Relaxed point defects in InAlGa2As4 (I-42m)

Each is one defect in a periodic cell, named by the atoms that it adds and removes. Nearby atoms may have rearranged, and its site needn't be the most stable one. Unless it was free, the lattice is the bulk crystal's, which may come from another functional.

One interstitial H atom (Al6As24Ga12HIn6, charge +1), loosely relaxed in r2SCAN+rVV10:
49
Lattice="2.8773 -8.6318 -5.7627 2.8773 8.6318 -5.7627 8.6318 -2.8773 5.7627" pbc="T T T"
H 6.343 0.631 -10.214
Ga 5.783 -2.874 -8.635
Ga 8.726 -0.02 -8.495
Ga 5.742 2.977 -8.496
As 4.378 -4.375 -7.266
As 7.121 -1.368 -7.221
As 4.394 1.367 -7.231
Al 5.738 -5.769 -5.822
In 2.873 2.883 -5.752
In 8.6 -2.917 -5.727
Al 5.757 0.001 -5.739
Al 11.519 -0.016 -5.69
In 8.637 2.884 -5.706
Al 5.749 5.775 -5.689
As 4.39 -1.379 -4.264
As 7.07 -4.441 -4.237
As 12.839 -4.424 -4.231
As 10.117 -1.383 -4.246
As 7.12 1.363 -4.239
As 4.385 4.38 -4.244
As 4.516 -6.991 -4.025
Ga 8.639 -5.752 -2.861
Ga 5.754 -2.87 -2.866
Ga 11.507 -2.85 -2.87
Ga 2.9 0.021 -2.915
Ga 8.631 0.003 -2.861
Ga 5.765 2.882 -2.869
Ga 11.516 2.86 -2.888
Ga 8.616 5.764 -2.882
As 9.974 -9.932 -1.522
As 10.005 -4.234 -1.49
As 1.578 -1.54 -1.528
As 7.269 -1.515 -1.485
As 4.249 1.5 -1.5
As 10.001 1.517 -1.486
As 7.263 4.251 -1.478
As 7.324 -7.238 -1.405
As 4.272 -4.18 -1.404
In 11.256 5.497 -0.299
In 11.5 -5.753 0.007
Al 8.629 -2.882 0.001
In 5.752 -0.011 0.002
Al 8.601 2.849 0.002
As 10.025 -7.274 1.53
As 7.276 -4.23 1.529
As 4.24 -1.479 1.535
As 9.997 -1.514 1.493
As 7.241 1.503 1.504
Ga 8.656 0.018 2.848

One interstitial H atom (Al6As24Ga12HIn6, charge -1), loosely relaxed in r2SCAN+rVV10:
49
Lattice="2.8773 -8.6318 -5.7627 2.8773 8.6318 -5.7627 8.6318 -2.8773 5.7627" pbc="T T T"
Ga 5.719 -2.889 -8.625
As 4.3 -4.386 -7.295
As 7.096 -1.332 -7.288
As 4.397 1.358 -7.274
H 7.087 -4.416 -6.891
Al 6.069 -5.445 -6.014
In 8.502 -2.978 -5.813
Al 5.743 -0.014 -5.764
In 2.879 2.857 -5.765
In 2.933 -8.567 -5.716
In 2.866 -2.909 -5.724
Al 11.486 -0.042 -5.738
In 8.623 2.855 -5.747
Al 5.72 5.729 -5.731
As 4.527 -6.979 -4.385
As 12.885 -4.361 -4.282
As 4.399 -1.407 -4.252
As 10.09 -1.424 -4.296
As 7.109 1.344 -4.26
As 4.355 4.364 -4.236
As 7.137 -4.377 -4.084
Ga 5.715 -8.575 -2.926
Ga 2.933 -5.793 -2.922
Ga 11.499 -2.876 -2.901
Ga 2.854 -0.07 -2.881
Ga 8.626 -0.032 -2.9
Ga 11.485 2.842 -2.856
Ga 8.612 5.726 -2.853
Ga 8.647 -5.764 -2.792
Ga 5.743 -2.876 -2.789
Ga 5.712 2.837 -2.849
As 9.982 -10.019 -1.487
As 7.26 -7.298 -1.466
As 4.212 -4.258 -1.457
As 10.025 -4.242 -1.452
As 1.478 -1.543 -1.473
As 4.24 1.399 -1.52
As 9.968 1.479 -1.48
As 7.255 4.205 -1.487
As 7.273 -1.508 -1.445
Al 8.633 -2.896 0.02
In 5.739 -0.021 0.04
Al 8.633 2.88 0.011
As 9.98 -7.299 1.524
As 7.256 -4.26 1.515
As 4.22 -1.533 1.528
As 9.995 -1.532 1.513
As 7.239 1.525 1.51
Ga 8.586 -0.021 2.867

One interstitial H atom (Al16As64Ga32HIn16, atomic moments summing to 0.5 μB), relaxed in r2SCAN+rVV10:
129
Lattice="11.5091 11.5091 0 -11.5091 11.5091 0 0 11.5091 11.5253" pbc="T T T"
In -5.754 5.753 0.001
In -0.01 5.759 0.005
In -11.49 11.526 0.003
In -5.749 11.494 0.006
In 5.755 11.508 -0.001
Al -2.876 14.388 0
In -0.002 17.262 0
As -9.956 13.064 1.448
As -1.512 4.24 1.499
As -4.242 7.268 1.494
As 1.509 7.272 1.495
As -7.27 9.996 1.5
As -1.512 9.997 1.499
As 4.242 9.997 1.497
As -4.241 13.019 1.496
As 1.509 13.021 1.493
As 7.267 13.023 1.493
As -1.514 15.752 1.499
As 4.241 15.751 1.497
As -4.246 18.775 1.483
As 1.51 18.777 1.493
As -1.505 21.516 1.487
As -7.254 15.762 1.588
Ga 0.019 2.874 2.859
Ga -2.878 5.753 2.88
Ga 2.86 5.786 2.917
Ga -0.006 8.635 2.885
Ga 5.759 8.633 2.873
Ga -8.635 11.532 2.858
Ga -2.875 11.507 2.884
Ga 2.879 11.51 2.878
Ga 8.638 11.511 2.875
Ga -5.725 14.371 2.922
Ga -0.002 14.389 2.88
Ga 5.753 14.388 2.881
Ga -2.878 17.272 2.874
Ga 2.878 17.265 2.879
Ga -0.002 20.15 2.875
Ga 5.751 20.141 2.881
As 1.369 21.668 4.25
As -1.353 24.388 4.246
As -1.369 7.118 4.263
As -4.39 10.141 4.268
As 1.367 10.144 4.267
As -7.123 12.867 4.271
As -1.365 12.874 4.261
As 4.387 12.876 4.261
As -10.15 15.896 4.275
As -4.375 15.906 4.28
As 1.366 15.898 4.266
As 7.118 15.899 4.268
As -7.112 18.641 4.272
As -1.366 18.635 4.254
As 4.388 18.627 4.262
As -4.386 21.654 4.259
In 8.639 14.382 5.75
In 2.875 20.151 5.747
In 2.874 8.633 5.767
Al -0.003 11.509 5.761
Al 5.758 11.511 5.754
In -2.872 14.383 5.767
In 2.878 14.387 5.765
Al -5.752 17.267 5.769
Al -0.003 17.27 5.753
Al 5.748 17.26 5.765
Al 11.501 17.265 5.767
In -2.876 20.142 5.758
In 8.628 20.137 5.765
Al 0.001 23.023 5.753
Al 5.753 23.014 5.767
In 2.877 25.894 5.766
As 1.361 18.643 7.242
As -4.382 24.382 7.247
As -1.367 10.142 7.258
As -4.389 12.873 7.26
As 1.362 12.872 7.259
As -7.12 15.9 7.259
As -1.368 15.904 7.251
As 4.383 15.898 7.265
As -10.146 18.628 7.262
As -4.385 18.633 7.262
As 7.114 18.626 7.263
As 4.385 21.65 7.258
As -7.115 21.651 7.251
As -1.364 21.657 7.251
As 1.362 24.383 7.26
As -1.372 27.406 7.258
Ga 2.868 11.492 8.632
Ga -5.753 14.387 8.643
Ga -0.019 14.379 8.631
Ga -8.634 17.265 8.645
Ga -2.878 17.266 8.644
Ga 2.859 17.273 8.636
Ga 8.625 17.261 8.646
Ga -5.752 20.142 8.644
Ga 0.001 20.145 8.635
Ga 5.75 20.138 8.646
Ga 11.506 20.139 8.645
Ga -2.878 23.021 8.636
Ga 2.875 23.02 8.643
Ga 8.627 23.016 8.645
Ga -5.753 25.885 8.64
Ga -0.001 25.896 8.643
As -1.516 13.016 10.03
As -4.243 15.753 10.024
As 1.473 15.763 10
As -7.265 18.776 10.03
As -1.511 18.781 10.026
As 4.233 18.775 10.029
As -10.002 21.502 10.024
As -4.236 21.506 10.021
As 1.509 21.507 10.022
As 7.263 21.504 10.024
As -7.255 24.489 10.01
As -1.513 24.529 10.029
As 4.243 24.53 10.03
As -4.243 27.253 10.025
As 1.51 27.261 10.025
As -1.515 30.282 10.029
H 4.066 15.653 10.624
Al -2.878 14.389 11.522
Al 2.954 14.465 11.462
In 5.732 17.242 11.522
Al -8.633 20.143 11.523
Al -2.877 20.143 11.524
Al 2.876 20.147 11.523
Al 8.632 20.145 11.522
In -0.001 23.017 11.523
Al 2.875 25.897 11.524
